Relaxed surfaces of Ge3In3Li2 (P-3m1)

Miller indices refer to the conventional cell with roughly a = 4.4 Å, c = 21.6 Å. A slab's termination, or an adsorbate's site, needn't be the most stable one. Unless it was free, the lattice is the bulk crystal's, which may come from another functional.

A (0001) slab (6 Ge, 6 In and 4 Li atoms), relaxed in PBEsol:
16
Lattice="4.4113 0 0 -2.2057 3.8203 0 0 0 33.0957" pbc="T T F"
In 0 0 7.341
Ge 0 2.547 8.001
Li 2.206 1.273 9.127
In 0 2.547 10.85
Ge 2.206 1.273 11.78
Li 0 0 12.739
In 2.206 1.273 14.571
Ge 0 0 15.344
Ge 0 0 17.751
In 0 2.547 18.524
Li 0 0 20.357
Ge 0 2.547 21.316
In 2.206 1.273 22.246
Li 0 2.547 23.969
Ge 2.206 1.273 25.095
In 0 0 25.754

A (01-11) slab (18 Ge, 18 In and 12 Li atoms), relaxed in PBEsol:
48
Lattice="4.4113 0 0 -2.2057 21.9087 0 0 0 26.1166" pbc="T T F"
In 2.206 15.459 8.255
Li -0.001 3.703 8.353
Ge 2.205 12.8 8.375
In 0 11.238 8.709
Ge 0.001 16.806 8.936
In 0 19.491 8.93
Ge -0.001 1.125 8.973
Li 2.206 7.541 9.025
Ge 2.205 4.893 9.281
Ge 2.206 20.737 9.642
Li 0 14.105 9.704
Ge 0 8.827 9.909
In 2.205 2.24 10.054
Li 2.206 17.923 10.246
In -0.001 5.936 10.479
In 2.206 9.843 11.184
In 2.206 12.696 11.195
In 0.001 16.428 11.764
Li 2.205 4.521 12.072
Ge 0 13.764 12.294
In 2.206 20.276 12.363
Ge 2.204 1.82 12.73
Li 0 8.363 12.665
Ge 2.207 17.569 12.895
Ge -0.001 5.672 13.221
Ge 0.001 21.421 13.386
Li 2.206 14.878 13.451
In -0.001 2.965 13.753
Ge 2.206 9.477 13.823
Li 0.001 18.72 14.045
In 2.205 6.814 14.352
In 0 10.545 14.922
In 0 13.398 14.933
In 2.206 17.305 15.637
Li 0 5.318 15.871
In 0.001 21.001 16.063
Ge 2.206 14.414 16.208
Li 2.205 9.136 16.412
Ge 0 2.505 16.475
Ge 0.001 18.348 16.835
Ge 0.001 0.207 17.144
Li 0 15.7 17.091
In 2.206 3.75 17.187
Ge 2.205 6.435 17.181
In 2.206 12.003 17.408
Ge 0 10.441 17.742
Li 2.206 19.538 17.763
In 0 7.782 17.862

A (01-13) slab (24 Ge, 24 In and 16 Li atoms), relaxed in PBEsol:
64
Lattice="4.4113 0 0 -2.2057 24.4285 0 0 0 29.2928" pbc="T T F"
Li 2.205 7.04 6.816
Ge -0.001 8.533 7.418
Li -0.002 3.511 7.653
Ge 2.204 4.834 8.174
In 2.205 9.435 8.578
In -0.001 6.265 9.001
Ge -0.003 1.226 9.23
In 2.203 2.573 9.598
In -0.002 22.172 9.865
Ge 2.204 23.488 10.18
Li 0 8.904 10.405
In 2.204 18.248 10.429
Ge -0.002 19.657 10.696
Li 2.205 5.229 10.907
Ge 2.205 10.358 11.085
In -0.002 14.37 11.194
Ge 2.204 15.811 11.349
Li 2.204 21.063 11.595
Ge -0.001 6.538 11.752
In 0 11.668 11.781
Li -0.001 17.219 12.231
Ge 2.204 2.806 12.311
In 2.206 7.971 12.407
In 2.205 23.853 12.91
In -0.002 4.153 13.05
In -0.001 19.982 13.516
Ge 2.206 0.773 13.582
Li 2.206 10.768 13.782
In 2.204 16.211 14.112
Ge 2.205 21.425 14.185
Li 0.001 6.959 14.403
Ge 0.001 12.211 14.447
Ge -0.001 17.594 14.846
Li -0.001 22.847 14.89
Ge 2.206 8.38 15.108
In 2.207 13.595 15.181
Li 2.205 19.038 15.511
Ge 0 4.604 15.711
In 0.001 9.823 15.777
In 2.207 1.224 16.243
In 2.206 5.952 16.383
In 2.206 21.834 16.886
Ge 0.002 2.571 16.982
Li 0.001 12.586 17.062
In 0 18.137 17.512
Ge 0.001 23.267 17.541
Li 2.208 8.743 17.697
Ge 2.207 13.994 17.944
In 0.002 15.435 18.098
Ge 2.206 19.448 18.208
Li 0.001 0.148 18.386
Ge 0.002 10.149 18.597
In 2.208 11.557 18.863
Li 0 20.901 18.887
Ge 2.208 6.318 19.113
In 0.002 7.634 19.428
In 0.003 2.804 19.695
Ge 2.208 4.151 20.063
In 0.001 23.541 20.291
In 2.206 20.37 20.714
Ge 0.002 0.543 21.119
Li 2.208 1.866 21.639
Ge 0.001 21.272 21.875
Li 2.206 22.766 22.476

A (01-12) slab (18 Ge, 18 In and 12 Li atoms), relaxed in PBEsol with the first 16 atoms held:
48
Lattice="4.4113 0 0 0 22.8862 0 0 0 24.1801" pbc="T T F"
Li 2.206 4.924 10.798
Li 0 8.814 10.771
In 0 14.046 11.62
In 2.206 17.881 11.612
In 0 21.816 11.57
Ge 2.206 2.405 11.69
Ge 0 6.213 11.692
Ge 2.206 10.123 11.658
Ge 2.206 0.146 12.49
Ge 2.206 15.314 12.522
Ge 0 19.224 12.488
In 0 3.621 12.61
In 2.206 7.556 12.568
In 0 11.391 12.56
Li 0 16.623 13.409
Li 2.206 20.513 13.382
Li 2.206 7.434 7.028
Li 0 3.79 7.116
Ge 0 8.729 7.833
Ge 0 1.273 8.038
Ge 2.206 4.977 7.978
In 0 16.587 8.283
In 2.206 20.597 8.324
In 2.206 12.538 8.621
Ge 0 14.013 8.836
Ge 2.206 17.967 8.753
Ge 0 21.918 8.817
In 2.206 2.474 8.97
In 0 6.24 8.972
In 2.206 9.745 8.954
Li 2.206 15.313 9.894
Li 0 19.233 9.861
Li 0 6.204 14.319
Li 2.206 10.124 14.286
In 2.206 0.077 15.21
In 2.206 15.692 15.226
In 0 19.197 15.209
Ge 0 11.424 15.344
Ge 0 3.519 15.363
Ge 2.206 7.47 15.427
In 2.206 12.899 15.559
In 2.206 4.84 15.856
In 0 8.85 15.897
Ge 0 1.278 16.142
Ge 2.206 20.46 16.202
Ge 0 16.709 16.347
Li 0 21.647 17.064
Li 2.206 18.003 17.152
